Relaxed point defects in YSb3Se6 (P21/m)

Each is one defect in a periodic cell, named by the atoms that it adds and removes. Nearby atoms may have rearranged, and its site needn't be the most stable one. Unless it was free, the lattice is the bulk crystal's, which may come from another functional.

One Se vacancy (Sb18Se35Y6), relaxed in r2SCAN+rVV10:
59
Lattice="11.8328 0 0.3566 0 11.8979 0 -2.7823 0 11.7378" pbc="T T T"
Y 2.102 0.99 0.369
Y 2.115 4.962 0.372
Y 2.121 8.92 0.375
Se 4.34 2.966 0.671
Se 4.339 6.931 0.676
Se 4.344 10.905 0.671
Se 11.066 0.986 1.612
Se 11.088 4.961 1.624
Se 11.09 8.91 1.625
Sb 6.47 0.994 2.097
Sb 6.507 4.962 2.15
Sb 6.5 8.915 2.148
Se 1.939 2.97 2.605
Se 1.972 6.937 2.616
Se 1.935 10.906 2.604
Se 8.181 2.958 2.718
Se 8.208 6.938 2.716
Se 8.172 10.921 2.719
Sb -0.513 3.001 3.478
Sb -0.517 10.846 3.485
Sb -0.46 6.93 3.555
Sb 2.796 0.992 4.973
Sb 2.945 4.943 4.999
Sb 2.953 8.934 5.004
Se 0.187 0.975 5.324
Se 0.228 4.934 5.344
Se 6.079 4.872 5.313
Se 0.228 8.928 5.349
Se 6.077 9.004 5.313
Se 8.889 2.932 6.74
Se 8.898 6.943 6.736
Se 8.898 10.945 6.74
Se 3.048 2.94 6.771
Se 3.042 6.935 6.774
Se 3.064 10.936 6.776
Sb 6.236 2.727 7.014
Sb 6.219 6.938 7.041
Sb 6.247 11.162 7.004
Sb 9.591 0.994 8.599
Sb 9.513 4.959 8.591
Sb 9.519 8.925 8.598
Se 0.854 0.997 9.387
Se 0.852 4.966 9.39
Se 0.854 8.915 9.394
Se 7.109 0.978 9.459
Se 7.064 4.951 9.472
Se 7.066 8.914 9.475
Sb 2.537 2.988 9.996
Sb 2.558 6.939 10.016
Sb 2.534 10.898 9.99
Se -2.053 2.978 10.481
Se -2.047 6.942 10.483
Se -2.053 10.898 10.488
Se 4.697 0.994 11.446
Se 4.691 8.932 11.45
Se 4.696 4.96 11.451
Y 6.932 2.981 11.728
Y 6.911 6.935 11.708
Y 6.926 10.885 11.73

One Se vacancy (Sb18Se35Y6, charge -4), loosely relaxed in r2SCAN+rVV10:
59
Lattice="11.8328 0 0.3566 0 11.8979 0 -2.7823 0 11.7378" pbc="T T T"
Y 2.096 4.97 0.348
Y 2.109 0.99 0.378
Y 2.127 8.924 0.381
Se 4.368 2.983 0.682
Se 4.365 6.935 0.685
Se 4.352 10.948 0.822
Se 11.085 4.938 1.62
Se 11.06 0.995 1.652
Se 11.086 8.898 1.68
Sb 6.406 1.007 2.155
Sb 6.533 4.995 2.197
Sb 6.494 8.933 2.19
Se 1.961 2.954 2.637
Se 1.951 6.899 2.583
Se 1.886 10.915 2.649
Se 8.184 2.968 2.729
Se 8.25 6.971 2.683
Se 8.143 10.945 2.768
Sb -0.493 2.929 3.641
Sb -0.464 6.905 3.582
Sb -0.554 10.855 3.685
Sb 3.016 0.926 4.795
Sb 3.068 4.997 4.916
Sb 3.165 8.869 4.88
Se 5.979 5.05 5.185
Se 0.257 8.857 5.333
Se 5.943 9.055 5.277
Se 0.167 0.979 5.39
Se 0.283 4.913 5.385
Sb 5.644 1.901 6.214
Se 2.801 10.849 6.625
Se 3.21 2.905 6.685
Se 8.895 2.956 6.72
Se 3.005 6.942 6.721
Se 8.864 6.975 6.684
Se 8.788 10.948 6.719
Sb 6.148 7.012 6.865
Sb 5.178 11.579 7.886
Sb 9.558 0.983 8.355
Sb 9.484 4.879 8.503
Sb 9.503 9.036 8.469
Se 0.958 1 9.441
Se 0.935 4.973 9.376
Se 0.982 8.969 9.436
Se 7.082 4.928 9.488
Se 7.136 8.931 9.546
Se 7.201 0.977 9.593
Sb 2.621 2.995 10.017
Sb 2.61 6.989 10.028
Sb 2.775 11.004 10.11
Se -1.955 2.987 10.484
Se -1.923 6.959 10.499
Se -1.932 10.884 10.531
Se 4.688 0.988 11.486
Se 4.761 4.97 11.468
Se 4.749 8.958 11.467
Y 6.995 2.99 11.709
Y 7.022 6.916 11.67
Y 7.024 10.887 11.741

One Se vacancy (Sb18Se35Y6, charge +1, atomic moments summing to 0.5 μB), loosely relaxed in r2SCAN+rVV10:
59
Lattice="11.8328 0 0.3566 0 11.8979 0 -2.7823 0 11.7378" pbc="T T T"
Y 2.089 0.992 0.406
Y 2.136 4.975 0.399
Y 2.133 8.909 0.397
Se 4.324 2.955 0.694
Se 4.39 6.933 0.683
Se 4.328 10.908 0.69
Se 11.077 0.988 1.626
Se 11.135 5.007 1.659
Se 11.127 8.866 1.656
Sb 6.567 0.992 1.773
Sb 6.547 4.948 2.027
Sb 6.547 8.938 2.03
Se 8.226 2.918 2.534
Se 8.225 10.962 2.542
Se 8.226 6.94 2.638
Se 1.941 2.971 2.655
Se 1.985 6.942 2.669
Se 1.942 10.911 2.653
Sb -0.489 6.937 3.533
Sb -0.502 2.962 3.564
Sb -0.498 10.906 3.575
Sb 2.846 0.987 4.994
Sb 2.857 4.957 5.028
Sb 2.855 8.915 5.025
Se 6.068 0.993 5.191
Se 6.083 4.953 5.253
Se 6.078 8.928 5.258
Se 0.17 0.986 5.397
Se 0.183 4.946 5.379
Se 0.181 8.925 5.389
Se 8.902 6.938 6.702
Se 8.847 2.925 6.788
Se 3.02 2.958 6.808
Se 3.019 6.937 6.811
Se 3.019 10.912 6.811
Se 8.843 10.96 6.789
Sb 6.12 2.964 7.003
Sb 6.11 10.917 7.003
Sb 6.221 6.936 7.059
Sb 9.585 4.955 8.53
Sb 9.582 8.934 8.521
Sb 9.255 0.997 8.729
Se 0.7 0.986 9.387
Se 0.929 4.924 9.406
Se 0.932 8.947 9.405
Se 7.158 4.966 9.459
Se 7.155 8.913 9.453
Se 6.744 0.991 9.707
Sb 2.474 2.888 9.987
Sb 2.641 6.934 10.031
Sb 2.479 10.982 9.984
Se -1.99 3.007 10.486
Se -1.954 6.937 10.459
Se -1.993 10.872 10.486
Se 4.746 4.911 11.351
Se 4.751 8.97 11.353
Y 7.101 3.073 11.745
Y 6.984 6.94 11.681
Y 7.098 10.801 11.748

One Se vacancy (Sb18Se35Y6, charge +2), relaxed in HSE06:
59
Lattice="11.8328 0 0.3566 0 11.8979 0 -2.7823 0 11.7378" pbc="T T T"
Y 2.104 0.991 0.382
Y 2.115 4.949 0.379
Y 2.111 8.93 0.382
Se 4.33 2.977 0.67
Se 4.314 6.932 0.664
Se 4.332 10.888 0.671
Se 11.088 0.985 1.629
Se 11.084 4.943 1.577
Se 11.081 8.927 1.576
Sb 6.496 0.994 2.036
Sb 6.54 4.95 2.066
Sb 6.539 8.93 2.064
Se 1.932 2.981 2.578
Se 1.929 6.936 2.557
Se 1.927 10.891 2.578
Se 8.164 2.951 2.701
Se 8.177 6.936 2.74
Se 8.161 10.927 2.7
Sb -0.492 2.983 3.429
Sb -0.496 10.848 3.433
Sb -0.454 6.916 3.522
Sb 2.73 0.984 5.018
Sb 2.869 4.933 5.035
Sb 2.868 8.932 5.033
Se 0.154 0.973 5.265
Se 0.218 4.949 5.289
Se 0.219 8.899 5.287
Se 6.127 4.95 5.37
Se 6.138 8.927 5.357
Se 8.986 2.944 6.774
Se 3.014 2.95 6.758
Se 3.038 6.933 6.776
Se 8.905 6.948 6.788
Se 3.02 10.913 6.757
Se 9.006 10.955 6.763
Sb 6.196 6.942 7.013
Sb 6.492 10.708 7.247
Sb 6.476 3.183 7.28
Sb 9.615 5.02 8.594
Sb 9.612 8.888 8.602
Sb 9.586 1.003 8.751
Se 7.083 4.837 9.302
Se 7.073 9.061 9.285
Se 0.822 0.991 9.404
Se 0.797 4.974 9.408
Se 0.796 8.907 9.412
Se 7.122 0.987 9.536
Sb 2.462 2.977 10.003
Sb 2.465 6.939 10.004
Sb 2.46 10.902 10.001
Se -2.304 6.946 10.375
Se -2.082 2.995 10.477
Se -2.079 10.886 10.477
Se 4.654 0.994 11.401
Se 4.726 4.95 11.415
Se 4.728 8.929 11.415
Y 6.917 2.928 11.759
Y 6.911 10.941 11.758
Y 6.816 6.93 11.886

One Se vacancy (Sb18Se35Y6, charge +1, atomic moments summing to 0.5 μB), relaxed in HSE06:
59
Lattice="11.8328 0 0.3566 0 11.8979 0 -2.7823 0 11.7378" pbc="T T T"
Y 2.116 0.989 0.38
Y 2.117 4.934 0.381
Y 2.118 8.91 0.372
Se 4.351 2.964 0.675
Se 4.327 6.919 0.672
Se 4.335 10.883 0.675
Se 11.095 0.98 1.626
Se 11.085 4.93 1.598
Se 11.1 8.917 1.597
Sb 6.518 0.981 2.062
Sb 6.571 4.957 2.068
Sb 6.527 8.917 2.093
Se 1.945 2.973 2.585
Se 1.944 6.928 2.569
Se 1.935 10.883 2.574
Se 8.179 2.947 2.712
Se 8.206 6.947 2.705
Se 8.174 10.905 2.701
Sb -0.489 2.979 3.408
Sb -0.484 10.859 3.444
Sb -0.447 6.92 3.517
Sb 2.762 0.986 5.003
Sb 2.883 4.943 5.04
Sb 2.866 8.923 5.009
Se 0.189 0.967 5.267
Se 0.228 4.943 5.281
Se 0.219 8.905 5.287
Se 6.111 8.968 5.295
Se 6.133 5.034 5.403
Se 3.033 10.908 6.745
Se 3.036 2.944 6.751
Se 9.003 2.931 6.762
Se 3.026 6.947 6.771
Se 8.897 6.966 6.819
Se 8.92 10.89 6.813
Sb 6.296 11.022 6.876
Sb 6.227 7.058 7.069
Sb 6.501 3.207 7.242
Sb 9.642 5.024 8.64
Sb 9.488 8.932 8.638
Sb 9.545 0.951 8.713
Se 7.105 4.836 9.305
Se 0.833 0.981 9.407
Se 0.835 4.949 9.411
Se 0.814 8.902 9.414
Se 7.093 0.967 9.511
Se 7.069 8.911 9.529
Sb 2.485 2.953 10.01
Sb 2.485 6.94 10.015
Sb 2.48 10.884 10.012
Se -2.061 2.97 10.471
Se -2.162 6.841 10.454
Se -2.068 10.902 10.504
Se 4.671 0.988 11.426
Se 4.756 4.949 11.416
Se 4.678 8.928 11.432
Y 6.937 2.923 11.745
Y 6.91 10.898 11.725
Y 6.878 6.979 11.795

One Se vacancy (Sb18Se35Y6), relaxed in HSE06:
59
Lattice="11.8328 0 0.3566 0 11.8979 0 -2.7823 0 11.7378" pbc="T T T"
Y 2.102 0.991 0.364
Y 2.115 4.959 0.367
Y 2.119 8.924 0.368
Se 4.34 2.965 0.674
Se 4.338 6.933 0.68
Se 4.343 10.906 0.675
Se 11.08 0.986 1.605
Se 11.101 4.956 1.616
Se 11.104 8.914 1.616
Sb 6.53 0.997 2.062
Sb 6.544 4.967 2.126
Sb 6.541 8.919 2.124
Se 1.942 2.97 2.579
Se 1.967 6.938 2.586
Se 1.937 10.905 2.578
Se 8.19 2.965 2.701
Se 8.216 6.941 2.694
Se 8.183 10.919 2.704
Sb -0.483 2.997 3.429
Sb -0.486 10.844 3.437
Sb -0.431 6.926 3.514
Sb 2.764 0.99 4.98
Sb 2.922 4.943 5.009
Sb 2.93 8.932 5.013
Se 0.186 0.976 5.259
Se 0.242 4.937 5.279
Se 6.091 4.867 5.35
Se 0.243 8.923 5.283
Se 6.089 9.006 5.349
Se 3.037 2.937 6.738
Se 3.02 6.936 6.748
Se 3.046 10.936 6.742
Se 8.88 2.941 6.803
Se 8.882 6.942 6.8
Se 8.888 10.94 6.798
Sb 6.268 2.751 7.033
Sb 6.238 6.937 7.035
Sb 6.278 11.133 7.023
Sb 9.555 0.996 8.638
Sb 9.485 4.966 8.642
Sb 9.488 8.924 8.644
Se 0.845 0.993 9.411
Se 0.842 4.96 9.411
Se 0.844 8.918 9.412
Se 7.107 0.98 9.475
Se 7.063 4.955 9.495
Se 7.065 8.913 9.497
Sb 2.498 2.981 10.019
Sb 2.509 6.937 10.034
Sb 2.495 10.898 10.017
Se -2.067 2.975 10.483
Se -2.056 6.943 10.488
Se -2.067 10.9 10.489
Se 4.703 0.996 11.431
Se 4.697 4.961 11.451
Se 4.694 8.931 11.451
Y 6.933 2.982 11.729
Y 6.916 6.934 11.715
Y 6.928 10.885 11.732

One Se vacancy (Sb18Se35Y6, charge -1, atomic moments summing to 0.5 μB), relaxed in HSE06:
59
Lattice="11.8328 0 0.3566 0 11.8979 0 -2.7823 0 11.7378" pbc="T T T"
Y 2.083 0.981 0.363
Y 2.122 4.968 0.402
Y 2.087 8.926 0.376
Se 4.339 2.951 0.697
Se 4.343 6.94 0.688
Se 4.341 10.893 0.695
Se 11.086 1.029 1.635
Se 11.101 8.888 1.626
Se 11.11 4.923 1.69
Sb 6.519 0.938 2.12
Sb 6.55 4.964 2.135
Sb 6.551 8.888 2.109
Se 1.916 2.99 2.622
Se 2.005 6.993 2.649
Se 1.957 10.927 2.597
Se 8.164 2.943 2.745
Se 8.242 6.931 2.686
Se 8.208 10.884 2.715
Sb -0.574 3.061 3.315
Sb -0.415 10.85 3.639
Sb -0.381 7.078 3.659
Sb 2.766 1.11 4.85
Sb 2.827 4.971 5.014
Sb 3.367 8.872 5.041
Se 5.985 8.55 5.226
Se 0.182 4.989 5.303
Se 0.236 0.912 5.354
Se 6.001 4.698 5.411
Se 0.274 8.977 5.38
Sb 6.009 0.124 5.726
Se 2.88 2.965 6.722
Se 3.667 11.152 6.656
Se 8.677 2.846 6.845
Se 8.789 6.901 6.815
Se 2.953 6.955 6.772
Se 8.752 10.935 6.791
Sb 6.138 6.732 7.069
Sb 6.037 2.687 7.214
Sb 9.45 0.894 8.531
Sb 9.369 8.972 8.503
Sb 9.503 4.916 8.735
Se 0.868 0.976 9.429
Se 0.881 4.951 9.429
Se 0.862 8.925 9.425
Se 7.031 8.899 9.538
Se 7.101 0.941 9.591
Se 7.095 4.932 9.587
Sb 2.525 6.95 10.049
Sb 2.523 2.954 10.054
Sb 2.534 10.903 10.062
Se -1.988 3.012 10.513
Se -2.029 6.869 10.498
Se -2.019 10.885 10.511
Se 4.703 0.966 11.474
Se 4.711 4.942 11.48
Se 4.709 8.918 11.453
Y 6.98 2.939 11.734
Y 6.94 6.946 11.727
Y 6.977 10.865 11.735

One Se vacancy (Sb18Se35Y6, charge -2), relaxed in HSE06:
59
Lattice="11.8328 0 0.3566 0 11.8979 0 -2.7823 0 11.7378" pbc="T T T"
Y 2.077 0.982 0.386
Y 2.082 4.954 0.414
Y 2.078 8.919 0.38
Se 4.347 2.942 0.719
Se 4.341 6.927 0.707
Se 4.347 10.889 0.709
Se 11.103 8.884 1.624
Se 11.087 1.001 1.659
Se 11.1 4.985 1.702
Sb 6.536 0.929 2.064
Sb 6.574 4.936 2.129
Sb 6.574 8.88 2.103
Se 1.934 2.984 2.639
Se 1.969 10.95 2.64
Se 8.186 2.924 2.736
Se 8.254 6.918 2.673
Se 2.012 7.007 2.691
Se 8.229 10.878 2.686
Sb -0.518 2.94 3.503
Sb -0.419 7.045 3.585
Sb -0.424 10.914 3.716
Sb 2.944 1.104 4.885
Sb 3.223 8.855 4.994
Sb 2.811 4.946 5.057
Se 5.926 8.528 5.165
Se 0.154 4.988 5.324
Se 0.024 1.022 5.376
Se 5.948 4.706 5.422
Se 0.305 8.986 5.401
Sb 5.796 0.407 5.505
Se 3.707 11.177 6.677
Se 8.618 2.855 6.824
Se 2.82 2.979 6.769
Se 8.797 6.875 6.795
Se 2.93 6.959 6.776
Se 8.773 10.836 6.793
Sb 6.134 6.793 7.034
Sb 5.965 2.741 7.229
Sb 9.448 0.854 8.431
Sb 9.436 8.969 8.501
Sb 9.495 4.898 8.677
Se 0.87 0.965 9.446
Se 0.883 8.916 9.439
Se 0.887 4.942 9.455
Se 7.087 8.889 9.539
Se 7.125 0.934 9.58
Se 7.115 4.92 9.587
Sb 2.526 2.949 10.068
Sb 2.539 6.935 10.075
Sb 2.543 10.896 10.076
Se -1.97 2.997 10.528
Se -1.964 6.867 10.491
Se -1.988 10.878 10.497
Se 4.74 0.973 11.431
Se 4.731 8.898 11.435
Se 4.731 4.925 11.473
Y 7.029 2.941 11.75
Y 7.012 6.929 11.722
Y 7.002 10.857 11.717

One Se vacancy (Sb18Se35Y6, charge -3, atomic moments summing to 0.5 μB), relaxed in HSE06:
59
Lattice="11.8328 0 0.3566 0 11.8979 0 -2.7823 0 11.7378" pbc="T T T"
Y 2.09 0.969 0.414
Y 2.055 4.933 0.436
Y 2.08 8.899 0.415
Se 4.351 2.94 0.739
Se 4.348 6.907 0.737
Se 4.338 10.877 0.725
Se 11.086 8.871 1.638
Se 11.094 0.971 1.654
Se 11.051 4.94 1.658
Sb 6.58 0.956 2.138
Sb 6.565 4.931 2.085
Sb 6.553 8.878 2.125
Se 1.954 6.92 2.642
Se 1.954 2.938 2.655
Se 8.233 2.951 2.685
Se 8.233 6.91 2.669
Se 1.972 10.902 2.66
Se 8.252 10.865 2.66
Sb -0.482 2.851 3.532
Sb -0.463 6.979 3.531
Sb -0.423 10.892 3.701
Sb 3.106 0.924 5.062
Sb 2.773 4.907 5.063
Sb 3.091 8.896 5.108
Sb 6.026 0.716 5.231
Se 5.913 8.729 5.242
Se 0.149 4.931 5.337
Se 6.009 4.868 5.319
Se 0.019 0.983 5.372
Se 0.222 8.883 5.362
Se 2.918 2.936 6.808
Se 8.779 2.925 6.819
Se 2.939 6.895 6.823
Se 8.822 6.923 6.803
Se 3.079 10.865 6.836
Se 8.74 10.855 6.805
Sb 6.108 2.895 7.04
Sb 6.152 6.918 6.992
Sb 9.444 0.848 8.459
Sb 9.443 8.993 8.509
Sb 9.523 4.918 8.683
Se 0.855 0.959 9.482
Se 0.888 4.927 9.485
Se 0.86 8.895 9.486
Se 7.093 8.884 9.541
Se 7.103 0.948 9.551
Se 7.135 4.93 9.57
Sb 2.534 2.929 10.09
Sb 2.539 6.925 10.093
Sb 2.528 10.875 10.077
Se -1.953 2.976 10.517
Se -1.941 6.887 10.507
Se -1.982 10.875 10.524
Se 4.763 0.965 11.441
Se 4.732 4.926 11.433
Se 4.728 8.887 11.447
Y 7.03 2.929 11.717
Y 7.028 6.915 11.714
Y 6.992 10.859 11.698

One Se vacancy (Sb18Se35Y6, charge -4), relaxed in HSE06:
59
Lattice="11.8328 0 0.3566 0 11.8979 0 -2.7823 0 11.7378" pbc="T T T"
Y 2.073 0.991 0.375
Y 2.056 4.968 0.362
Y 2.079 8.918 0.387
Se 4.356 2.974 0.686
Se 4.354 6.929 0.696
Se 4.334 10.938 0.781
Se 11.059 1 1.615
Se 11.064 4.944 1.609
Se 11.069 8.895 1.664
Sb 6.505 1.002 2.123
Sb 6.569 4.985 2.123
Sb 6.551 8.924 2.133
Se 1.967 2.952 2.602
Se 1.953 6.913 2.582
Se 1.91 10.915 2.613
Se 8.202 2.972 2.713
Se 8.248 6.961 2.659
Se 8.179 10.928 2.741
Sb -0.427 2.937 3.621
Sb -0.433 6.922 3.564
Sb -0.478 10.861 3.652
Sb 3.076 0.924 4.923
Sb 3.104 5.031 4.927
Sb 3.22 8.891 4.954
Se 5.936 5.108 5.188
Se 0.153 0.979 5.335
Se 0.289 4.928 5.324
Se 0.235 8.87 5.288
Se 5.916 9.057 5.316
Sb 5.596 1.846 6.205
Se 3.198 2.956 6.678
Se 2.944 6.95 6.707
Se 8.808 6.976 6.71
Se 2.774 10.854 6.671
Se 8.926 2.956 6.769
Se 8.813 10.936 6.756
Sb 6.147 7.015 6.887
Sb 5.195 11.672 7.962
Sb 9.554 0.967 8.363
Sb 9.473 4.853 8.522
Sb 9.484 9.029 8.469
Se 0.921 4.956 9.408
Se 0.934 0.994 9.469
Se 7.101 4.928 9.497
Se 0.932 8.941 9.474
Se 7.147 8.94 9.544
Se 7.213 0.981 9.567
Sb 2.582 2.977 10.055
Sb 2.548 6.968 10.058
Sb 2.667 10.97 10.146
Se -1.967 2.999 10.458
Se -1.926 6.951 10.5
Se -1.934 10.875 10.5
Se 4.677 0.967 11.467
Se 4.779 4.96 11.451
Se 4.766 8.952 11.455
Y 7.024 2.991 11.708
Y 7.061 6.917 11.667
Y 7.063 10.878 11.729

Sb in place of one Y atom (Sb19Se36Y5), relaxed in r2SCAN+rVV10:
60
Lattice="11.8328 0 0.3566 0 11.8979 0 -2.7823 0 11.7378" pbc="T T T"
Sb 1.805 0.995 0.252
Y 2.162 4.961 0.391
Y 2.153 8.93 0.398
Se 4.445 3.043 0.748
Se 4.364 6.939 0.686
Se 4.435 10.83 0.763
Se 11.049 0.995 1.649
Se 11.134 4.95 1.612
Se 11.126 8.937 1.624
Sb 6.525 4.954 2.039
Sb 6.5 8.936 2.045
Sb 6.488 1 2.082
Se 1.959 6.944 2.616
Se 1.98 3.012 2.69
Se 8.212 2.971 2.67
Se 8.242 6.94 2.663
Se 1.974 10.867 2.706
Se 8.188 10.905 2.682
Sb -0.527 6.924 3.437
Sb -0.467 2.992 3.556
Sb -0.474 10.853 3.569
Sb 2.857 0.99 4.999
Sb 2.83 4.943 4.995
Sb 2.814 8.942 5.004
Se 6.059 1.004 5.296
Se 6.063 4.984 5.285
Se 6.056 8.916 5.289
Se 0.187 0.988 5.378
Se 0.16 4.982 5.367
Se 0.149 8.873 5.386
Se 8.857 2.997 6.717
Se 8.842 6.961 6.722
Se 8.854 10.915 6.72
Se 3.005 2.982 6.793
Se 3.008 6.935 6.816
Se 2.992 10.905 6.803
Sb 6.15 2.994 7.074
Sb 6.073 6.948 7.074
Sb 6.149 10.91 7.074
Sb 9.522 1.012 8.517
Sb 9.556 5.02 8.502
Sb 9.543 8.905 8.518
Se 0.845 4.943 9.42
Se 0.841 8.937 9.422
Se 0.859 0.986 9.451
Se 7.09 0.996 9.461
Se 7.145 4.957 9.477
Se 7.121 8.935 9.476
Sb 2.522 6.94 9.988
Sb 2.543 2.97 10.061
Sb 2.54 10.902 10.072
Se -2.05 2.976 10.485
Se -2.003 6.948 10.472
Se -2.054 10.911 10.477
Se 4.714 0.995 11.415
Se 4.759 4.99 11.38
Se 4.745 8.904 11.394
Y 6.918 2.986 11.716
Y 6.969 6.94 11.724
Y 6.904 10.894 11.719

Sb in place of one Y atom (Sb19Se36Y5), loosely relaxed in HSE06:
60
Lattice="11.8328 0 0.3566 0 11.8979 0 -2.7823 0 11.7378" pbc="T T T"
Sb 1.783 0.993 0.245
Y 2.17 4.965 0.384
Y 2.161 8.932 0.389
Se 4.373 6.941 0.697
Se 4.455 3.046 0.755
Se 4.447 10.826 0.772
Se 11.063 0.994 1.641
Se 11.147 4.951 1.606
Se 11.141 8.935 1.62
Sb 6.571 4.958 2.021
Sb 6.552 8.941 2.021
Sb 6.54 1.003 2.055
Se 1.956 6.946 2.594
Se 1.979 3.007 2.656
Se 8.22 2.975 2.664
Se 8.246 6.941 2.653
Se 1.972 10.867 2.675
Se 8.202 10.91 2.674
Sb -0.501 6.918 3.388
Sb -0.431 2.996 3.519
Sb -0.44 10.847 3.532
Sb 2.829 0.99 5.002
Sb 2.801 4.938 4.998
Sb 2.791 8.945 5.01
Se 0.191 0.989 5.323
Se 6.081 1.003 5.327
Se 0.162 4.986 5.318
Se 6.088 4.98 5.321
Se 0.157 8.869 5.33
Se 6.084 8.92 5.32
Se 2.991 2.978 6.759
Se 8.847 3 6.779
Se 2.992 6.935 6.779
Se 8.827 6.963 6.786
Se 2.976 10.908 6.771
Se 8.843 10.911 6.778
Sb 6.174 2.99 7.071
Sb 6.09 6.951 7.064
Sb 6.171 10.912 7.071
Sb 9.528 5.028 8.546
Sb 9.495 1.012 8.552
Sb 9.52 8.904 8.558
Se 0.836 4.945 9.429
Se 0.833 8.93 9.428
Se 0.843 0.986 9.459
Se 7.098 0.996 9.49
Se 7.145 4.96 9.502
Se 7.127 8.93 9.5
Sb 2.476 6.938 10.013
Sb 2.491 2.966 10.079
Sb 2.486 10.902 10.091
Se -2.059 2.966 10.497
Se -2.022 6.951 10.476
Se -2.063 10.92 10.487
Se 4.71 0.996 11.399
Se 4.753 4.986 11.373
Se 4.74 8.907 11.379
Y 6.912 2.985 11.725
Y 6.961 6.94 11.735
Y 6.901 10.891 11.728

One Y vacancy (Sb18Se36Y5, charge -1), loosely relaxed in r2SCAN+rVV10:
59
Lattice="11.8328 0 0.3566 0 11.8979 0 -2.7823 0 11.7378" pbc="T T T"
Y 2.166 8.987 0.4
Y 2.136 4.903 0.484
Se 4.331 6.945 0.715
Se 4.492 10.845 0.734
Se 4.482 3.04 0.766
Se 11.223 1.183 1.307
Se 11.107 4.963 1.644
Se 11.137 9.007 1.586
Sb 6.471 4.948 1.992
Sb 6.526 9.013 2
Sb 6.437 1.009 2.055
Se 8.176 2.982 2.616
Se 1.912 6.971 2.592
Se 8.243 6.967 2.616
Se 8.267 10.988 2.599
Se 2.057 10.91 2.747
Se 2.02 3.046 2.805
Sb -0.605 6.964 3.334
Sb -0.42 3.044 3.629
Sb -0.352 10.905 3.628
Sb 2.881 1.009 5.003
Sb 2.8 4.977 5.008
Sb 2.812 8.95 4.98
Se 5.962 4.948 5.201
Se 6.071 0.97 5.264
Se 6.121 8.906 5.266
Se 0.221 1.009 5.446
Se 0.085 5.043 5.379
Se 0.126 8.951 5.377
Se 8.824 2.95 6.666
Se 8.828 6.86 6.665
Se 2.984 3.024 6.791
Se 3.046 10.887 6.778
Se 8.936 10.938 6.83
Se 2.964 6.983 6.872
Sb 6.153 2.987 7.007
Sb 6.116 6.92 7.023
Sb 6.217 10.889 7.062
Sb 9.469 4.954 8.344
Sb 9.58 8.937 8.747
Sb 9.533 0.938 8.759
Se 0.956 0.989 9.299
Se 7.016 0.995 9.432
Se 0.813 8.943 9.43
Se 7.062 8.857 9.413
Se 0.722 4.872 9.483
Se 7.127 4.932 9.463
Sb 2.522 2.958 10.041
Sb 2.434 6.896 9.989
Sb 2.546 10.924 10.027
Se -2.096 10.832 10.355
Se -1.995 6.925 10.529
Se -2.136 2.448 11.028
Se 4.726 5.06 11.347
Se 4.654 0.994 11.384
Se 4.744 8.891 11.359
Y 6.892 10.899 11.613
Y 6.788 3.022 11.665
Y 6.967 6.96 11.72

One Y vacancy (Sb18Se36Y5, charge -1), relaxed in HSE06:
59
Lattice="11.8328 0 0.3566 0 11.8979 0 -2.7823 0 11.7378" pbc="T T T"
Y 2.172 8.975 0.414
Y 2.14 4.916 0.489
Se 4.341 6.945 0.715
Se 4.519 10.816 0.744
Se 4.509 3.069 0.772
Se 11.191 1.207 1.288
Se 11.117 4.97 1.634
Se 11.141 9.002 1.578
Sb 6.479 1.016 2.024
Sb 6.511 4.961 1.984
Sb 6.569 9.004 1.99
Se 8.18 2.988 2.599
Se 1.914 6.971 2.583
Se 8.251 6.964 2.589
Se 8.263 10.983 2.578
Se 2.062 10.901 2.72
Se 2.02 3.056 2.782
Sb -0.574 6.957 3.272
Sb -0.384 3.062 3.596
Sb -0.312 10.891 3.591
Sb 2.868 1.012 5.005
Sb 2.775 4.972 5.02
Sb 2.796 8.96 4.997
Se 5.975 4.947 5.234
Se 6.099 0.971 5.29
Se 0.099 5.046 5.321
Se 6.158 8.913 5.302
Se 0.146 8.959 5.32
Se 0.243 1.009 5.378
Se 8.811 2.957 6.728
Se 8.811 6.846 6.704
Se 3.031 10.898 6.749
Se 2.964 3.015 6.762
Se 2.933 6.985 6.819
Se 8.923 10.933 6.893
Sb 6.179 2.984 6.997
Sb 6.147 6.916 7.004
Sb 6.252 10.896 7.058
Sb 9.422 4.96 8.37
Sb 9.517 0.901 8.809
Sb 9.565 8.936 8.81
Se 0.959 0.987 9.3
Se 7.069 8.854 9.434
Se 7.029 0.989 9.458
Se 0.713 4.875 9.501
Se 7.113 4.939 9.488
Se 0.801 8.941 9.455
Sb 2.386 6.892 10.01
Sb 2.485 2.959 10.063
Sb 2.513 10.919 10.052
Se -2.121 10.824 10.367
Se -2.002 6.943 10.535
Se -2.181 2.432 11.052
Se 4.716 5.065 11.349
Se 4.645 0.996 11.366
Se 4.736 8.887 11.357
Y 6.87 10.889 11.611
Y 6.764 3.025 11.664
Y 6.969 6.963 11.717
